Relaxed structures from a DFT study of the reaction CH3* + H* → CH4(g) (recombinative desorption) at the two atoms of one dimer (Si-CH3 and Ge-H) on otherwise H-covered Si(001)-2×1

They can include metastable forms and reference structures, such as a clean host or a free molecule. Learned potentials proposed many of the starting structures, and made any amorphous part.

A slab (CGeH50Si111), relaxed in r2SCAN+rVV10 with the first 64 atoms held:
163
Lattice="15.3748 0 0 0 15.3748 0 0 0 25" pbc="T T F"
H 1.922 0.789 6
H 5.766 0.789 6
H 9.609 0.789 6
H 13.453 0.789 6
H 1.922 3.055 6
H 5.766 3.055 6
H 9.609 3.055 6
H 13.453 3.055 6
H 1.922 4.633 6
H 5.766 4.633 6
H 9.609 4.633 6
H 13.453 4.633 6
H 1.922 6.899 6
H 5.766 6.899 6
H 9.609 6.899 6
H 13.453 6.899 6
H 1.922 8.476 6
H 5.766 8.476 6
H 9.609 8.476 6
H 13.453 8.476 6
H 1.922 10.742 6
H 5.766 10.742 6
H 9.609 10.742 6
H 13.453 10.742 6
H 1.922 12.32 6
H 5.766 12.32 6
H 9.609 12.32 6
H 13.453 12.32 6
H 1.922 14.586 6
H 5.766 14.586 6
H 9.609 14.586 6
H 13.453 14.586 6
Si 1.922 1.922 6.968
Si 5.766 1.922 6.968
Si 9.609 1.922 6.968
Si 13.453 1.922 6.968
Si 1.922 5.766 6.968
Si 5.766 5.766 6.968
Si 9.609 5.766 6.968
Si 13.453 5.766 6.968
Si 1.922 9.609 6.968
Si 5.766 9.609 6.968
Si 9.609 9.609 6.968
Si 13.453 9.609 6.968
Si 1.922 13.453 6.968
Si 5.766 13.453 6.968
Si 9.609 13.453 6.968
Si 13.453 13.453 6.968
Si 0 1.922 8.327
Si 3.844 1.922 8.327
Si 7.687 1.922 8.327
Si 11.531 1.922 8.327
Si 0 5.766 8.327
Si 3.844 5.766 8.327
Si 7.687 5.766 8.327
Si 11.531 5.766 8.327
Si 0 9.609 8.327
Si 3.844 9.609 8.327
Si 7.687 9.609 8.327
Si 11.531 9.609 8.327
Si 0 13.453 8.327
Si 3.844 13.453 8.327
Si 7.687 13.453 8.327
Si 11.531 13.453 8.327
Si 3.877 0 9.684
Si 7.654 0 9.683
Si 11.564 0 9.684
Si 15.342 0 9.684
Si 3.876 3.843 9.683
Si 7.654 3.843 9.683
Si 11.563 3.844 9.685
Si 15.342 3.843 9.684
Si 3.878 7.687 9.684
Si 7.657 7.687 9.686
Si 11.565 7.687 9.684
Si 15.342 7.687 9.685
Si 3.876 11.531 9.683
Si 7.654 11.531 9.683
Si 11.563 11.531 9.685
Si 15.342 11.531 9.683
Si 1.922 0 10.958
Si 9.608 0 10.957
Si 1.922 3.843 10.958
Si 9.607 3.846 10.959
Si 1.923 7.687 10.957
Si 9.612 7.687 10.961
Si 1.922 11.531 10.958
Si 9.607 11.529 10.959
Si 5.766 0 11.125
Si 13.453 0 11.125
Si 5.765 3.843 11.124
Si 13.453 3.843 11.125
Si 5.767 7.687 11.126
Si 13.453 7.687 11.128
Si 5.765 11.532 11.124
Si 13.453 11.532 11.125
Si 1.922 1.922 12.274
Si 9.608 1.922 12.273
Si 1.923 5.765 12.273
Si 9.611 5.766 12.278
Si 1.923 9.609 12.273
Si 9.611 9.608 12.278
Si 1.922 13.453 12.274
Si 9.608 13.453 12.273
Si 5.765 1.922 12.526
Si 13.453 1.921 12.527
Si 5.769 5.763 12.525
Si 13.455 5.763 12.528
Si 5.769 9.611 12.525
Si 13.455 9.611 12.528
Si 5.766 13.453 12.526
Si 13.453 13.453 12.527
Si 0.109 1.922 13.767
Si 3.735 1.922 13.767
Si 7.796 1.922 13.766
Si 11.421 1.917 13.766
Si 11.426 5.748 13.766
Si 0.111 5.765 13.767
Si 3.737 5.764 13.765
Si 7.797 5.774 13.769
Si 0.111 9.61 13.767
Si 3.737 9.61 13.765
Si 7.797 9.601 13.769
Si 11.426 9.627 13.767
Si 0.109 13.453 13.767
Si 3.735 13.453 13.767
Si 7.796 13.453 13.766
Si 11.421 13.458 13.766
Si 0.718 0 14.987
Si 3.126 0 14.986
Si 8.404 0 14.986
Si 10.812 0 14.986
Si 0.719 3.843 14.987
Si 3.127 3.844 14.986
Si 8.405 3.845 14.983
Si 10.814 3.834 14.986
Si 0.719 7.687 14.986
Si 3.127 7.687 14.982
Si 8.351 7.687 15.029
Ge 10.802 7.687 15.023
Si 0.719 11.531 14.987
Si 3.127 11.531 14.986
Si 8.405 11.529 14.983
Si 10.814 11.54 14.987
H 0.183 0 16.381
H 3.662 0 16.38
H 7.868 -0.001 16.38
H 11.349 0 16.38
H 0.185 3.844 16.381
H 3.664 3.845 16.38
H 7.872 3.839 16.379
H 11.348 3.835 16.381
H 0.187 7.687 16.381
H 3.662 7.688 16.377
H 0.185 11.53 16.381
H 3.664 11.531 16.38
H 7.872 11.536 16.379
H 11.348 11.54 16.381
H 11.365 7.688 16.454
H 6.555 7.695 16.746
C 7.647 7.687 16.777
H 7.968 6.797 17.321
H 7.981 8.568 17.327

A slab (GeH46Si111), relaxed in r2SCAN+rVV10 with the first 64 atoms held:
158
Lattice="15.3748 0 0 0 15.3748 0 0 0 25" pbc="T T F"
H 1.922 0.789 6
H 5.766 0.789 6
H 9.609 0.789 6
H 13.453 0.789 6
H 1.922 3.055 6
H 5.766 3.055 6
H 9.609 3.055 6
H 13.453 3.055 6
H 1.922 4.633 6
H 5.766 4.633 6
H 9.609 4.633 6
H 13.453 4.633 6
H 1.922 6.899 6
H 5.766 6.899 6
H 9.609 6.899 6
H 13.453 6.899 6
H 1.922 8.476 6
H 5.766 8.476 6
H 9.609 8.476 6
H 13.453 8.476 6
H 1.922 10.742 6
H 5.766 10.742 6
H 9.609 10.742 6
H 13.453 10.742 6
H 1.922 12.32 6
H 5.766 12.32 6
H 9.609 12.32 6
H 13.453 12.32 6
H 1.922 14.586 6
H 5.766 14.586 6
H 9.609 14.586 6
H 13.453 14.586 6
Si 1.922 1.922 6.968
Si 5.766 1.922 6.968
Si 9.609 1.922 6.968
Si 13.453 1.922 6.968
Si 1.922 5.766 6.968
Si 5.766 5.766 6.968
Si 9.609 5.766 6.968
Si 13.453 5.766 6.968
Si 1.922 9.609 6.968
Si 5.766 9.609 6.968
Si 9.609 9.609 6.968
Si 13.453 9.609 6.968
Si 1.922 13.453 6.968
Si 5.766 13.453 6.968
Si 9.609 13.453 6.968
Si 13.453 13.453 6.968
Si 0 1.922 8.327
Si 3.844 1.922 8.327
Si 7.687 1.922 8.327
Si 11.531 1.922 8.327
Si 0 5.766 8.327
Si 3.844 5.766 8.327
Si 7.687 5.766 8.327
Si 11.531 5.766 8.327
Si 0 9.609 8.327
Si 3.844 9.609 8.327
Si 7.687 9.609 8.327
Si 11.531 9.609 8.327
Si 0 13.453 8.327
Si 3.844 13.453 8.327
Si 7.687 13.453 8.327
Si 11.531 13.453 8.327
Si 3.878 0 9.686
Si 7.655 0 9.684
Si 11.566 0 9.684
Si 15.344 0 9.682
Si 3.873 3.843 9.683
Si 7.649 3.842 9.68
Si 11.564 3.845 9.685
Si 15.338 3.845 9.686
Si 3.875 7.687 9.683
Si 7.661 7.687 9.686
Si 11.572 7.687 9.685
Si 15.341 7.687 9.685
Si 3.873 11.531 9.683
Si 7.65 11.532 9.68
Si 11.564 11.53 9.685
Si 15.338 11.53 9.686
Si 1.923 0 10.958
Si 9.611 0 10.957
Si 1.919 3.844 10.958
Si 9.602 3.838 10.95
Si 1.922 7.687 10.959
Si 9.618 7.687 10.962
Si 1.919 11.531 10.958
Si 9.602 11.536 10.95
Si 5.769 0 11.129
Si 13.457 0 11.122
Si 5.763 3.839 11.123
Si 13.45 3.85 11.133
Si 5.769 7.687 11.12
Si 13.458 7.687 11.134
Si 5.763 11.535 11.123
Si 13.45 11.525 11.133
Si 1.923 1.922 12.274
Si 9.613 1.921 12.272
Si 1.921 5.765 12.274
Si 9.648 5.76 12.275
Si 1.921 9.609 12.274
Si 9.648 9.615 12.276
Si 1.923 13.453 12.274
Si 9.613 13.454 12.271
Si 5.768 1.923 12.532
Si 13.457 1.921 12.523
Si 5.757 5.766 12.518
Si 13.441 5.77 12.544
Si 5.757 9.609 12.518
Si 13.441 9.605 12.543
Si 5.768 13.452 12.531
Si 13.457 13.454 12.523
Si 0.111 1.922 13.768
Si 3.735 1.922 13.768
Si 7.803 1.924 13.769
Si 11.428 1.922 13.762
Si 7.786 5.731 13.761
Si 0.108 5.767 13.768
Si 3.733 5.765 13.769
Si 11.421 5.818 13.808
Si 0.108 9.607 13.768
Si 3.733 9.61 13.769
Si 7.786 9.644 13.761
Si 11.421 9.557 13.808
Si 0.111 13.453 13.767
Si 3.735 13.453 13.768
Si 7.803 13.451 13.768
Si 11.429 13.453 13.762
Si 8.764 7.687 14.561
Si 0.719 0 14.987
Si 3.127 0 14.988
Si 8.414 0 14.988
Si 10.822 0 14.981
Si 0.717 3.845 14.987
Si 3.125 3.842 14.989
Si 8.448 3.834 14.993
Si 10.854 3.854 14.977
Si 0.721 7.687 14.989
Si 3.128 7.687 14.988
Si 0.717 11.53 14.987
Si 3.126 11.533 14.988
Si 8.448 11.54 14.993
Si 10.854 11.521 14.976
Ge 11.028 7.688 15.357
H 0.184 0 16.381
H 3.663 0 16.381
H 7.88 -0.001 16.382
H 11.357 0 16.375
H 0.185 3.842 16.382
H 3.663 3.844 16.381
H 11.368 3.83 16.379
H 7.895 3.857 16.379
H 0.19 7.687 16.385
H 3.668 7.688 16.381
H 0.185 11.532 16.382
H 3.663 11.531 16.381
H 7.895 11.517 16.379
H 11.368 11.545 16.378

A slab (GeH46Si111), relaxed in r2SCAN+rVV10 with the first 64 atoms held:
158
Lattice="15.3748 0 0 0 15.3748 0 0 0 25" pbc="T T F"
H 1.922 0.789 6
H 5.766 0.789 6
H 9.609 0.789 6
H 13.453 0.789 6
H 1.922 3.055 6
H 5.766 3.055 6
H 9.609 3.055 6
H 13.453 3.055 6
H 1.922 4.633 6
H 5.766 4.633 6
H 9.609 4.633 6
H 13.453 4.633 6
H 1.922 6.899 6
H 5.766 6.899 6
H 9.609 6.899 6
H 13.453 6.899 6
H 1.922 8.476 6
H 5.766 8.476 6
H 9.609 8.476 6
H 13.453 8.476 6
H 1.922 10.742 6
H 5.766 10.742 6
H 9.609 10.742 6
H 13.453 10.742 6
H 1.922 12.32 6
H 5.766 12.32 6
H 9.609 12.32 6
H 13.453 12.32 6
H 1.922 14.586 6
H 5.766 14.586 6
H 9.609 14.586 6
H 13.453 14.586 6
Si 1.922 1.922 6.968
Si 5.766 1.922 6.968
Si 9.609 1.922 6.968
Si 13.453 1.922 6.968
Si 1.922 5.766 6.968
Si 5.766 5.766 6.968
Si 9.609 5.766 6.968
Si 13.453 5.766 6.968
Si 1.922 9.609 6.968
Si 5.766 9.609 6.968
Si 9.609 9.609 6.968
Si 13.453 9.609 6.968
Si 1.922 13.453 6.968
Si 5.766 13.453 6.968
Si 9.609 13.453 6.968
Si 13.453 13.453 6.968
Si 0 1.922 8.327
Si 3.844 1.922 8.327
Si 7.687 1.922 8.327
Si 11.531 1.922 8.327
Si 0 5.766 8.327
Si 3.844 5.766 8.327
Si 7.687 5.766 8.327
Si 11.531 5.766 8.327
Si 0 9.609 8.327
Si 3.844 9.609 8.327
Si 7.687 9.609 8.327
Si 11.531 9.609 8.327
Si 0 13.453 8.327
Si 3.844 13.453 8.327
Si 7.687 13.453 8.327
Si 11.531 13.453 8.327
Si 3.874 0 9.682
Si 7.652 0 9.683
Si 11.562 0 9.684
Si 15.34 0 9.685
Si 3.88 3.845 9.686
Si 7.653 3.844 9.683
Si 11.569 3.842 9.679
Si 15.346 3.843 9.683
Si 3.878 7.687 9.685
Si 7.651 7.687 9.687
Si 11.556 7.687 9.687
Si 15.341 7.687 9.686
Si 3.88 11.53 9.686
Si 7.653 11.531 9.682
Si 11.569 11.533 9.679
Si 15.346 11.531 9.683
Si 9.615 3.834 10.945
Si 9.615 11.541 10.945
Si 1.92 0 10.958
Si 9.606 0 10.956
Si 1.924 3.844 10.959
Si 1.922 7.687 10.959
Si 9.604 7.687 10.969
Si 1.924 11.531 10.959
Si 5.761 0 11.122
Si 13.45 0 11.127
Si 5.768 3.849 11.132
Si 13.455 3.839 11.123
Si 5.763 7.687 11.134
Si 13.446 7.687 11.126
Si 5.768 11.526 11.132
Si 13.455 11.536 11.123
Si 1.92 1.922 12.274
Si 9.604 1.921 12.27
Si 1.924 5.766 12.275
Si 9.574 5.751 12.274
Si 1.924 9.609 12.275
Si 9.575 9.624 12.273
Si 1.92 13.453 12.274
Si 9.604 13.454 12.27
Si 5.762 1.921 12.523
Si 13.45 1.922 12.531
Si 5.775 5.768 12.542
Si 13.462 5.763 12.523
Si 5.775 9.606 12.542
Si 13.462 9.612 12.524
Si 5.762 13.454 12.523
Si 13.45 13.453 12.531
Si 0.108 1.921 13.768
Si 3.733 1.922 13.767
Si 7.79 1.923 13.762
Si 11.414 1.915 13.765
Si 11.429 5.693 13.757
Si 0.113 5.764 13.771
Si 3.736 5.767 13.769
Si 7.797 5.815 13.806
Si 0.113 9.61 13.771
Si 3.736 9.608 13.769
Si 7.797 9.559 13.806
Si 11.429 9.682 13.758
Si 0.108 13.453 13.768
Si 3.733 13.453 13.767
Si 7.79 13.451 13.762
Si 11.414 13.46 13.765
Ge 10.457 7.687 14.616
Si 0.717 0 14.988
Si 3.125 0 14.987
Si 8.395 0 14.98
Si 10.802 0 14.986
Si 0.719 3.841 14.989
Si 3.127 3.844 14.988
Si 10.773 3.812 15.001
Si 8.367 3.851 14.985
Si 0.719 7.687 14.99
Si 3.129 7.687 14.991
Si 0.719 11.534 14.989
Si 3.127 11.531 14.988
Si 8.367 11.523 14.985
Si 10.773 11.562 15.001
Si 8.175 7.687 15.24
H 0.181 0 16.381
H 3.66 0 16.381
H 7.859 -0.001 16.374
H 11.34 0 16.379
H 0.181 3.842 16.382
H 3.66 3.842 16.382
H 7.848 3.824 16.385
H 11.328 3.835 16.385
H 0.178 7.687 16.382
H 3.658 7.688 16.386
H 0.181 11.532 16.382
H 3.661 11.534 16.382
H 11.328 11.541 16.385
H 7.848 11.55 16.385
